Relaxed structures: Fddd BaAu2P4(001) on Pnma SrTa2O6(100)

3 cells of BaAu2P4(001) on 2 of SrTa2O6(100), with [110] along [001]; the film is strained by +2.3% and −3.9% in the plane and +1.8% along its normal. The learned potential PET-MAD placed the film on the substrate, for up to three pairs of terminations. DFT then relaxed up to 6 Å on each side of the interface, with the rest of the substrate held and the rest of the film rigid, and the same atoms of each slab alone.

The interface (30 Au, 15 Ba, 96 O, 60 P, 16 Sr and 32 Ta atoms), relaxed in r2SCAN+rVV10:
249
Lattice="5.6083 0 0 0 15.2439 0 0 0 64" pbc="T T F"
O 3.246 0.171 7.208
O 3.256 3.652 7.212
O 3.246 7.793 7.208
O 3.256 11.274 7.212
Sr 4.843 1.908 7.601
Sr 4.843 9.53 7.601
O 1.987 5.719 8.655
O 1.987 13.341 8.655
Ta 2.438 3.85 8.801
Ta 2.435 7.589 8.8
Ta 2.438 11.472 8.801
Ta 2.435 15.211 8.8
O 0.524 0.361 9.181
O 2.75 1.909 9.165
O 0.526 3.454 9.18
O 0.524 7.983 9.181
O 2.75 9.531 9.165
O 0.526 11.076 9.18
O 3.594 4.256 10.274
O 3.592 7.184 10.273
O 3.594 11.878 10.274
O 3.592 14.806 10.273
Ta 5.375 0.01 10.938
Ta 5.375 3.795 10.938
O 0.252 5.718 10.931
Ta 5.375 7.631 10.938
Ta 5.375 11.416 10.938
O 0.252 13.34 10.931
O 4.867 1.907 11.109
O 4.867 9.529 11.109
Sr 2.585 5.718 12.138
Sr 2.585 13.34 12.138
O 1.221 0.266 12.237
O 1.223 3.549 12.236
O 1.221 7.888 12.237
O 1.223 11.17 12.236
O 4.384 4.075 12.774
O 4.384 7.357 12.774
O 4.384 11.697 12.774
O 4.384 14.98 12.774
Sr 3.018 1.905 12.943
Sr 3.018 9.527 12.943
O 0.789 5.716 13.937
O 0.789 13.338 13.937
O 5.426 1.905 14.125
Ta 0.212 3.841 14.076
Ta 0.212 7.592 14.076
O 5.426 9.527 14.125
Ta 0.212 11.463 14.076
Ta 0.212 15.214 14.076
O 2.023 0.383 14.849
O 2.023 3.428 14.849
O 2.023 8.005 14.849
O 2.023 11.05 14.849
O 4.827 4.194 15.669
O 4.827 7.239 15.669
O 4.827 11.816 15.669
O 4.827 14.861 15.669
Ta 3.016 0.03 16.442
Ta 3.016 3.781 16.442
O 2.621 5.716 16.394
Ta 3.016 7.652 16.442
Ta 3.016 11.403 16.442
O 2.621 13.338 16.394
O 3.594 1.905 16.581
O 3.594 9.527 16.581
Sr 0.214 5.716 17.575
Sr 0.214 13.338 17.575
O 1.58 0.264 17.745
O 1.58 3.547 17.745
O 1.58 7.886 17.745
O 1.58 11.169 17.745
O 4.028 4.075 18.276
O 4.028 7.357 18.276
O 4.028 11.697 18.276
O 4.028 14.98 18.276
Sr 5.394 1.905 18.445
Sr 5.394 9.527 18.445
O 2.015 5.716 19.439
O 2.015 13.338 19.439
O 2.987 1.905 19.627
Ta 2.592 3.841 19.578
Ta 2.592 7.592 19.578
O 2.987 9.527 19.627
Ta 2.592 11.463 19.578
Ta 2.592 15.214 19.578
O 0.781 0.383 20.351
O 0.781 3.428 20.351
O 0.781 8.005 20.351
O 0.781 11.05 20.351
O 3.586 4.194 21.172
O 3.586 7.239 21.172
O 3.586 11.816 21.172
O 3.586 14.861 21.172
Ta 5.396 0.03 21.945
Ta 5.396 3.781 21.945
O 0.183 5.716 21.896
Ta 5.396 7.652 21.945
Ta 5.396 11.403 21.945
O 0.183 13.338 21.896
O 4.819 1.905 22.083
O 4.819 9.527 22.083
Sr 2.59 5.716 23.077
Sr 2.59 13.338 23.077
O 1.224 0.264 23.247
O 1.224 3.547 23.247
O 1.224 7.886 23.247
O 1.224 11.169 23.247
O 4.4 4.082 23.818
O 4.39 7.345 23.811
O 4.396 11.712 23.768
O 4.375 14.985 23.777
Sr 3.033 1.928 23.889
Sr 3.017 9.563 23.905
O 0.79 5.715 24.952
O 0.774 13.357 24.966
Ta 0.211 15.214 25.031
O 5.433 1.91 25.119
Ta 0.257 3.845 25.093
Ta 0.209 7.607 25.105
O 5.406 9.515 25.104
Ta 0.203 11.443 25.108
O 2.092 0.355 25.727
O 2.05 3.416 25.828
O 2.059 8.082 25.8
O 2.05 11.093 25.832
O 4.818 11.767 26.648
O 4.89 14.895 26.691
O 4.987 7.271 26.794
O 5.049 4.156 26.854
O 2.814 5.744 27.128
Ta 3.062 0.038 27.266
Ta 3.185 3.79 27.323
Ta 3.071 7.697 27.328
O 3.551 1.882 27.475
Ta 2.929 11.301 27.535
O 2.792 13.345 27.465
O 3.648 9.531 27.678
Sr 0.274 13.23 28.299
O 1.419 11.078 28.534
O 1.607 0.133 28.599
Sr 0.66 5.677 28.637
O 1.929 7.706 28.76
O 2.505 3.933 29.005
P 2.229 0.113 30.123
Au 4.488 0.765 30.118
P 3.693 11.886 30.314
Ba 1.286 9.425 30.616
P 4.538 6.955 30.901
P 0.922 1.38 31.21
Au 0.139 12.599 31.197
P 2.35 13.408 31.172
Ba 3.153 3.752 31.605
P 0.409 5.752 31.859
Au 2.529 6.827 32.326
Ba 4.357 15.033 33.159
Au 5.265 5.257 34.228
P 1.557 2.46 34.425
P 5.009 2.924 34.449
P 5.33 7.651 34.391
P 3.166 7.885 34.433
Au 3.153 10.18 34.43
P 3.294 12.453 34.472
P 1.197 13.043 34.468
Au 1.498 0.129 34.668
Au 4.147 0.078 36.379
Au 2.278 5.159 36.379
Au 0.408 10.24 36.379
P 4.298 2.38 36.5
P 2.144 2.858 36.501
P 2.429 7.462 36.5
P 0.274 7.939 36.501
P 0.56 12.543 36.5
P 4.013 13.021 36.501
Ba 1.345 0.075 38.255
Ba 5.084 5.157 38.255
Ba 3.214 10.238 38.255
P 3.847 1.723 39.998
P 2.598 3.51 40.003
P 1.977 6.804 39.998
P 0.728 8.591 40.003
P 0.108 11.886 39.998
P 4.467 13.672 40.003
Au 0.416 2.62 40.18
Au 4.154 7.701 40.18
Au 2.285 12.782 40.18
Au 1.349 0.079 41.877
Au 5.088 5.16 41.877
Au 3.219 10.242 41.877
P 3.532 0.971 42.053
P 2.91 4.264 42.057
P 1.662 6.052 42.053
P 1.04 9.345 42.057
P 5.401 11.134 42.053
P 4.779 14.426 42.057
Ba 0.413 2.613 43.801
Ba 4.152 7.694 43.801
Ba 2.283 12.776 43.801
P 3.08 0.315 45.555
P 3.364 4.916 45.559
P 1.21 5.396 45.555
P 1.495 9.997 45.559
P 4.949 10.477 45.555
P 5.234 15.078 45.559
Au 3.215 2.615 45.674
Au 1.345 7.696 45.674
Au 5.084 12.777 45.674
Au 0.408 2.618 47.505
Au 4.147 7.699 47.505
Au 2.278 12.781 47.505
P 0.274 0.317 47.627
P 0.56 4.921 47.626
P 4.013 5.399 47.627
P 4.298 10.002 47.626
P 2.144 10.48 47.627
P 2.429 15.083 47.626
Ba 3.214 2.616 49.381
Ba 1.345 7.697 49.381
Ba 5.084 12.779 49.381
P 0.728 0.969 51.129
P 0.108 4.263 51.124
P 4.467 6.05 51.129
P 3.847 9.345 51.124
P 2.598 11.132 51.129
P 1.977 14.426 51.124
Au 4.154 0.079 51.306
Au 2.285 5.16 51.306
Au 0.416 10.242 51.306
Au 3.221 2.618 53.022
Au 1.351 7.699 53.022
Au 5.09 12.781 53.022
P 1.043 1.719 53.174
P 5.399 3.512 53.172
P 4.781 6.801 53.174
P 3.53 8.594 53.172
P 2.912 11.882 53.174
P 1.66 13.675 53.172
Ba 4.168 0.077 54.959
Ba 2.299 5.158 54.959
Ba 0.429 10.239 54.959
P 1.454 2.387 56.589
P 5.059 2.864 56.573
P 5.193 7.468 56.589
P 3.19 7.945 56.573
P 3.324 12.549 56.589
P 1.321 13.027 56.573
Au 1.372 0.083 56.758
Au 5.11 5.164 56.758
Au 3.241 10.245 56.758

The strained slab of Fddd BaAu2P4(001) alone (30 Au, 15 Ba and 60 P atoms), relaxed in r2SCAN+rVV10:
105
Lattice="5.6083 0 0 0 15.2439 0 0 0 40.32" pbc="T T F"
P 2.163 0.421 6.718
Au 4.386 1.124 6.852
P 0.89 2.025 7.258
P 2.99 12.095 7.47
Au 5.119 13.036 7.499
P 1.731 13.754 7.675
P 4.717 7.567 8.053
Ba 3.297 3.911 8.515
P 0.372 6.01 8.628
Au 2.545 6.938 8.787
Ba 0.657 10.203 9.303
Ba 4.338 15.161 9.773
Au 5.339 5.293 11.078
P 1.62 2.472 11.198
P 5.079 2.967 11.211
P 5.381 7.648 11.203
P 3.18 7.937 11.178
P 3.439 12.545 11.248
P 1.297 13.05 11.205
Au 1.508 0.144 11.341
Au 3.347 10.246 11.28
Au 4.229 0.166 13.163
Au 2.36 5.247 13.163
Au 0.49 10.328 13.163
P 4.38 2.468 13.284
P 2.226 2.946 13.286
P 2.511 7.549 13.284
P 0.356 8.027 13.286
P 0.642 12.631 13.284
P 4.095 13.108 13.286
Ba 1.427 0.163 15.039
Ba 5.166 5.245 15.039
Ba 3.296 10.326 15.039
P 3.929 1.811 16.783
P 2.68 3.598 16.787
P 2.059 6.892 16.783
P 0.81 8.679 16.787
P 0.19 11.973 16.783
P 4.549 13.76 16.787
Au 0.498 2.708 16.964
Au 4.237 7.789 16.964
Au 2.367 12.87 16.964
Au 1.431 0.167 18.661
Au 5.17 5.248 18.661
Au 3.301 10.329 18.661
P 3.614 1.059 18.838
P 2.992 4.352 18.841
P 1.744 6.14 18.838
P 1.122 9.433 18.841
P 5.483 11.222 18.838
P 4.861 14.514 18.841
Ba 0.495 2.701 20.585
Ba 4.234 7.782 20.585
Ba 2.365 12.864 20.585
P 3.162 0.403 22.339
P 3.446 5.003 22.343
P 1.292 5.484 22.339
P 1.577 10.085 22.343
P 5.031 10.565 22.339
P 5.316 15.166 22.343
Au 3.297 2.703 22.458
Au 1.427 7.784 22.458
Au 5.166 12.865 22.458
Au 0.49 2.706 24.29
Au 4.229 7.787 24.29
Au 2.36 12.869 24.29
P 0.356 0.405 24.412
P 0.642 5.009 24.411
P 4.095 5.487 24.412
P 4.38 10.09 24.411
P 2.226 10.568 24.412
P 2.511 15.171 24.411
Ba 3.296 2.704 26.165
Ba 1.427 7.785 26.165
Ba 5.166 12.867 26.165
P 0.81 1.057 27.913
P 0.19 4.351 27.909
P 4.549 6.138 27.913
P 3.929 9.433 27.909
P 2.68 11.219 27.913
P 2.059 14.514 27.909
Au 4.237 0.167 28.09
Au 2.367 5.248 28.09
Au 0.498 10.329 28.09
Au 3.303 2.706 29.807
Au 1.433 7.787 29.807
Au 5.172 12.869 29.807
P 1.125 1.807 29.959
P 5.481 3.6 29.956
P 4.863 6.889 29.959
P 3.612 8.681 29.956
P 2.994 11.97 29.959
P 1.742 13.763 29.956
Ba 4.25 0.165 31.743
Ba 2.381 5.246 31.743
Ba 0.511 10.327 31.743
P 1.536 2.474 33.373
P 5.141 2.952 33.357
P 5.275 7.556 33.373
P 3.272 8.033 33.357
P 3.405 12.637 33.373
P 1.403 13.115 33.357
Au 1.454 0.171 33.542
Au 5.192 5.252 33.542
Au 3.323 10.333 33.542
